Relaxed structures: P6/mmm NdGa2(10-12) on P63/m AcBr3(10-11)

2 cells of NdGa2(10-12) on 1 of AcBr3(10-11), with [1-210] along [1-210]; the film is strained by −0.7% and −4.5% in the plane and +2.7% along its normal. The learned potential PET-MAD placed the film on the substrate, for up to three pairs of terminations. DFT then relaxed up to 6 Å on each side of the interface, with the rest of the substrate held and the rest of the film rigid, and the same atoms of each slab alone.

The interface (10 Ac, 30 Br, 28 Ga and 14 Nd atoms), relaxed in r2SCAN+rVV10:
82
Lattice="8.0832 0 0 4.0416 8.435 0 0 0 46.08" pbc="T T F"
Br 10.269 6.242 6.793
Br 8.557 2.437 6.904
Br 7.014 7.639 7.682
Ac 4.067 8.091 8.4
Ac 8.142 4.901 8.855
Br 4.892 5.022 9.048
Br 6.699 2.039 9.908
Br 9.956 6.972 10.436
Br 2.12 3.136 10.55
Br 5.45 8.042 11.184
Br 7.276 5.042 11.953
Ac 4.042 5.284 12.102
Ac 8.083 2.034 12.752
Br 4.893 2.318 12.943
Br 10.826 7.718 13.738
Br 9.974 4.185 14.198
Br 2.151 0.507 14.561
Br 5.34 5.409 15.021
Br 7.231 2.374 15.816
Ac 4.042 2.658 16.007
Ac 4.042 7.844 16.658
Br 8.935 8.128 16.849
Br 2.743 5.093 17.644
Br 1.891 1.56 18.104
Br 6.192 6.317 18.467
Br 5.34 2.784 18.927
Br 11.273 8.184 19.722
Ac 4.042 0.033 19.913
Ac 3.997 5.144 20.523
Br 8.892 5.496 20.684
Br 2.792 2.417 21.498
Br 5.884 7.208 22.011
Br 6.269 3.465 22.29
Br 5.099 0.063 23.104
Br 2.946 5.337 23.484
Ac 7.903 5.546 23.749
Br 1.577 1.347 24.681
Ac 4.372 2.851 24.718
Br 5.371 6.387 25.649
Br 9.315 6.713 26.117
Nd 7.368 0.246 26.703
Nd 3.081 0.078 26.993
Ga 7.184 3.418 26.974
Ga 3.134 3.398 27.581
Ga 5.214 2.126 27.796
Ga 9.12 2.315 28.158
Nd 5.183 5.305 28.567
Nd 9.161 5.271 28.669
Ga 1.078 0.147 29.276
Ga 5.159 0.205 29.369
Ga 7.173 7.424 29.822
Ga 11.199 7.403 29.759
Nd 3.105 2.209 30.537
Nd 7.13 2.242 30.492
Ga 3.127 5.371 31.094
Ga 7.144 5.371 31.117
Ga 9.181 4.351 31.843
Ga 5.134 4.356 31.859
Nd 5.138 7.496 32.365
Nd 9.179 7.496 32.365
Ga 1.095 2.19 32.908
Ga 5.136 2.19 32.908
Ga 3.115 1.224 33.733
Ga 7.157 1.224 33.733
Nd 3.122 4.42 34.318
Nd 7.164 4.42 34.318
Ga 7.156 7.515 34.913
Ga 11.197 7.515 34.913
Ga 5.136 6.62 35.885
Ga 9.177 6.62 35.885
Nd 1.102 1.3 36.186
Nd 5.144 1.3 36.186
Ga 5.137 4.368 36.787
Ga 9.179 4.368 36.787
Ga 3.116 3.312 37.551
Ga 7.158 3.312 37.551
Nd 3.119 6.396 38.323
Nd 7.16 6.396 38.323
Ga 3.12 1.127 38.617
Ga 7.162 1.127 38.617
Ga 5.142 8.361 39.172
Ga 9.183 8.361 39.172

The strained slab of P6/mmm NdGa2(10-12) alone (28 Ga and 14 Nd atoms), relaxed in r2SCAN+rVV10:
42
Lattice="8.0832 0 0 4.0416 8.435 0 0 0 25.6" pbc="T T F"
Nd 3.037 0.031 6.771
Nd 7.078 0.031 6.771
Ga 3.035 3.474 7.287
Ga 7.076 3.474 7.287
Ga 5.059 2.166 7.591
Ga 9.101 2.166 7.591
Nd 5.059 5.334 8.47
Nd 9.1 5.334 8.47
Ga 1.013 0.092 9.007
Ga 5.054 0.092 9.007
Ga 7.079 7.467 9.76
Ga 11.121 7.467 9.759
Nd 3.046 2.184 10.335
Nd 7.088 2.184 10.335
Ga 3.046 5.308 10.868
Ga 7.087 5.308 10.868
Ga 5.066 4.352 11.694
Ga 9.107 4.352 11.694
Nd 5.069 7.49 12.201
Nd 9.111 7.49 12.201
Ga 5.068 2.183 12.744
Ga 9.11 2.183 12.744
Ga 3.048 1.217 13.569
Ga 7.089 1.217 13.569
Nd 3.054 4.414 14.155
Nd 7.096 4.414 14.155
Ga 7.088 7.508 14.75
Ga 11.129 7.508 14.75
Ga 5.067 6.613 15.721
Ga 9.109 6.613 15.721
Nd 1.034 1.293 16.022
Nd 5.076 1.293 16.022
Ga 5.069 4.361 16.624
Ga 9.111 4.361 16.624
Ga 3.049 3.305 17.388
Ga 7.09 3.305 17.388
Nd 7.092 6.389 18.159
Nd 11.134 6.389 18.159
Ga 3.052 1.12 18.454
Ga 7.094 1.12 18.454
Ga 5.074 8.354 19.008
Ga 9.115 8.354 19.008

The interface (10 Ac, 30 Br, 28 Ga and 14 Nd atoms), relaxed in r2SCAN+rVV10:
82
Lattice="8.0832 0 0 4.0416 8.435 0 0 0 46.08" pbc="T T F"
Br 10.269 6.242 6.77
Br 8.557 2.437 6.882
Br 7.014 7.639 7.659
Ac 4.067 8.091 8.377
Ac 8.142 4.901 8.833
Br 4.892 5.022 9.026
Br 6.699 2.039 9.885
Br 9.956 6.972 10.414
Br 2.12 3.136 10.527
Br 5.45 8.042 11.161
Br 7.276 5.042 11.931
Ac 4.042 5.284 12.079
Ac 8.083 2.034 12.73
Br 4.893 2.318 12.921
Br 10.826 7.718 13.716
Br 9.974 4.185 14.176
Br 2.151 0.507 14.539
Br 5.34 5.409 14.999
Br 7.231 2.374 15.794
Ac 4.042 2.658 15.985
Ac 4.042 7.844 16.635
Br 8.935 8.128 16.826
Br 2.743 5.093 17.621
Br 1.891 1.56 18.081
Br 6.192 6.317 18.444
Br 5.34 2.784 18.904
Br 11.273 8.184 19.699
Ac 4.042 0.033 19.89
Ac 4.064 5.212 20.52
Br 8.956 5.49 20.707
Br 2.774 2.501 21.545
Br 5.971 7.321 21.96
Br 6.214 3.664 22.426
Br 5.189 0.157 22.839
Br 3.269 5.672 23.555
Ac 8.177 5.75 23.775
Ac 4.044 2.747 24.51
Br 9.113 2.96 24.772
Br 6.431 8.084 25.484
Br 6.245 1.053 25.98
Ga 6.125 4.926 26.25
Ga 10.173 6.006 26.827
Ga 4.092 4.87 27.461
Ga 8.133 4.953 27.556
Nd 4.194 7.974 27.751
Nd 8.247 7.997 27.834
Ga 4.156 2.685 28.48
Ga 8.171 2.728 28.647
Ga 2.127 1.623 29.174
Ga 6.162 1.709 29.442
Nd 6.133 4.755 29.805
Nd 10.225 4.756 29.843
Ga 6.177 7.929 30.324
Ga 10.235 7.893 30.262
Ga 4.16 6.944 31.133
Ga 8.202 6.932 31.105
Nd 4.127 1.617 31.689
Nd 8.211 1.589 31.73
Ga 4.154 4.759 32.196
Ga 8.196 4.759 32.196
Ga 2.134 3.793 33.021
Ga 6.175 3.793 33.021
Nd 6.176 6.925 33.556
Nd 10.218 6.925 33.556
Ga 2.131 1.631 34.129
Ga 6.173 1.631 34.129
Ga 4.152 0.733 35.052
Ga 8.194 0.733 35.052
Nd 4.161 3.845 35.494
Nd 8.203 3.845 35.494
Ga 4.151 6.956 36.07
Ga 8.193 6.956 36.07
Ga 6.173 5.965 36.936
Ga 10.214 5.965 36.936
Nd 2.133 0.698 37.454
Nd 6.175 0.698 37.454
Ga 2.134 3.896 38.346
Ga 6.176 3.896 38.346
Ga 4.154 2.581 38.661
Ga 8.196 2.581 38.661
Nd 4.152 6.003 39.185
Nd 8.193 6.003 39.185

The strained slab of P6/mmm NdGa2(10-12) alone (28 Ga and 14 Nd atoms), relaxed in r2SCAN+rVV10:
42
Lattice="8.0832 0 0 4.0416 8.435 0 0 0 25.6" pbc="T T F"
Ga 6.169 6.233 6.691
Ga 10.21 6.233 6.693
Ga 4.159 5.017 7.297
Ga 8.2 5.016 7.296
Nd 4.16 8.086 7.696
Nd 8.201 8.086 7.696
Ga 4.145 2.792 8.33
Ga 8.186 2.792 8.329
Ga 2.135 1.724 9.064
Ga 6.177 1.724 9.064
Nd 6.172 4.82 9.646
Nd 10.213 4.82 9.646
Ga 6.171 7.986 10.133
Ga 10.212 7.986 10.133
Ga 4.152 7.015 10.97
Ga 8.194 7.015 10.97
Nd 4.157 1.688 11.518
Nd 8.199 1.688 11.517
Ga 4.161 4.829 12.022
Ga 8.203 4.829 12.022
Ga 2.141 3.863 12.847
Ga 6.182 3.863 12.847
Nd 6.183 6.995 13.382
Nd 10.225 6.995 13.382
Ga 2.138 1.7 13.955
Ga 6.179 1.7 13.955
Ga 4.159 0.803 14.878
Ga 8.201 0.803 14.878
Nd 4.168 3.914 15.321
Nd 8.209 3.914 15.321
Ga 4.158 7.026 15.896
Ga 8.2 7.026 15.896
Ga 6.179 6.035 16.762
Ga 10.221 6.035 16.762
Nd 2.14 0.767 17.28
Nd 6.182 0.767 17.28
Ga 2.141 3.966 18.172
Ga 6.183 3.966 18.172
Ga 4.161 2.651 18.487
Ga 8.203 2.651 18.487
Nd 4.159 6.073 19.011
Nd 8.2 6.073 19.011
